Relaxed crystal structures

CaMoO4 (Ia-3d), relaxed in r2SCAN+U:
{"group": "Ia-3d", "cell": {"a": 12.884}, "sites": [["Ca", "24c", 0.125, 0, 0.25], ["Mo", "24d", 0.375, 0, 0.25], ["O", "96h", -0.0384, 0.0663, 0.1664]]}

Ca3MoO6 (Ia-3), relaxed in r2SCAN+U:
{"group": "Ia-3", "cell": {"a": 10.298}, "sites": [["Mo", "8b", 0.25, 0.25, 0.25], ["Ca", "24d", -0.0404, 0, 0.25], ["O", "48e", 0.3731, 0.1779, 0.3726]]}

Ca3MoO6 (R-3), relaxed in r2SCAN+U:
{"group": "R-3", "cell": {"a": 9.347, "c": 10.945}, "sites": [["Ca", "18f", 0.042, 0.2698, 0.205], ["Mo", "3a", 0, 0, 0], ["Mo", "3b", 0, 0, 0.5], ["O", "18f", 0.0263, 0.1774, 0.8961], ["O", "18f", 0.027, 0.1851, 0.4039]]}

Mo2O3 (Ia-3), relaxed in r2SCAN+U:
{"group": "Ia-3", "cell": {"a": 9.982}, "sites": [["Mo", "8b", 0.25, 0.25, 0.25], ["Mo", "24d", -0.0384, 0, 0.25], ["O", "48e", 0.3899, 0.1564, 0.3843]]}

Mo5O12 (Ia-3d), relaxed in r2SCAN+U:
{"group": "Ia-3d", "cell": {"a": 13.164}, "sites": [["Mo", "16a", 0, 0, 0], ["Mo", "24d", 0.375, 0, 0.25], ["O", "96h", -0.0457, 0.0373, 0.1481]]}

Mo5O12 (P213), relaxed in r2SCAN+U:
{"group": "P2_13", "cell": {"a": 10.913}, "sites": [["Mo", "4a", 0.5855, 0.5855, 0.5855], ["Mo", "4a", 0.8622, 0.8622, 0.8622], ["Mo", "12b", 0.6265, 0.4508, 0.2709], ["O", "12b", 0.6407, 0.4943, 0.4261], ["O", "12b", 0.7658, 0.4721, 0.1909], ["O", "12b", 0.5849, 0.2937, 0.2636], ["O", "12b", 0.5112, 0.5384, 0.2001]]}

Mo5O12 (P213), relaxed in HSE06:
{"group": "P2_13", "cell": {"a": 10.844}, "sites": [["Mo", "4a", 0.5865, 0.5865, 0.5865], ["Mo", "4a", 0.8632, 0.8632, 0.8632], ["Mo", "12b", 0.6259, 0.4522, 0.2712], ["O", "12b", 0.6401, 0.5008, 0.4251], ["O", "12b", 0.7644, 0.47, 0.1888], ["O", "12b", 0.5848, 0.2948, 0.27], ["O", "12b", 0.5105, 0.5384, 0.1982]]}

Mo3O8 (P21), relaxed in r2SCAN+U:
{"group": "P2_1", "cell": {"a": 8.996, "b": 9.038, "c": 9.039, "beta": 90.12}, "sites": [["Mo", "2a", 0.0006, 0, 0.2503], ["Mo", "2a", 0.1029, 0.3944, 0.146], ["Mo", "2a", 0.1651, 0.1634, 0.5898], ["Mo", "2a", 0.3367, 0.8383, 0.0851], ["Mo", "2a", 0.3928, 0.6038, 0.6422], ["Mo", "2a", 0.4981, 0.4983, 0.25], ["O", "2a", 0.0087, 0.0074, 0.751], ["O", "2a", 0.0512, 0.2993, 0.6848], ["O", "2a", 0.0567, 0.2048, 0.1854], ["O", "2a", 0.0688, 0.0518, 0.4588], ["O", "2a", 0.074, 0.4338, 0.9566], ["O", "2a", 0.2013, 0.5687, 0.6853], ["O", "2a", 0.202, 0.9359, 0.1993], ["O", "2a", 0.2266, 0.7328, 0.9763], ["O", "2a", 0.2759, 0.2712, 0.4846], ["O", "2a", 0.2934, 0.4294, 0.1941], ["O", "2a", 0.3004, 0.0627, 0.7005], ["O", "2a", 0.4292, 0.5604, 0.4513], ["O", "2a", 0.4349, 0.791, 0.6786], ["O", "2a", 0.4382, 0.9501, 0.9525], ["O", "2a", 0.4464, 0.7065, 0.1819], ["O", "2a", 0.4966, 0.9958, 0.2479]]}

Mo5O12 (R-3c), relaxed in r2SCAN+U:
{"group": "R-3c", "cell": {"a": 9.558, "c": 24.419}, "sites": [["Mo", "12c", 0, 0, 0.1421], ["Mo", "18e", 0.2813, 0, 0.25], ["O", "36f", 0.1568, -0.0348, 0.1922], ["O", "36f", 0.1944, 0.1608, 0.0946]]}

CaMoO4 (I41/a), relaxed in r2SCAN+U:
{"group": "I4_1/a", "origin": 2, "cell": {"a": 5.229, "c": 11.374}, "sites": [["Ca", "4a", 0, 0.25, 0.125], ["Mo", "4b", 0, 0.25, 0.625], ["O", "16f", 0.1511, 0.0078, 0.7098]]}
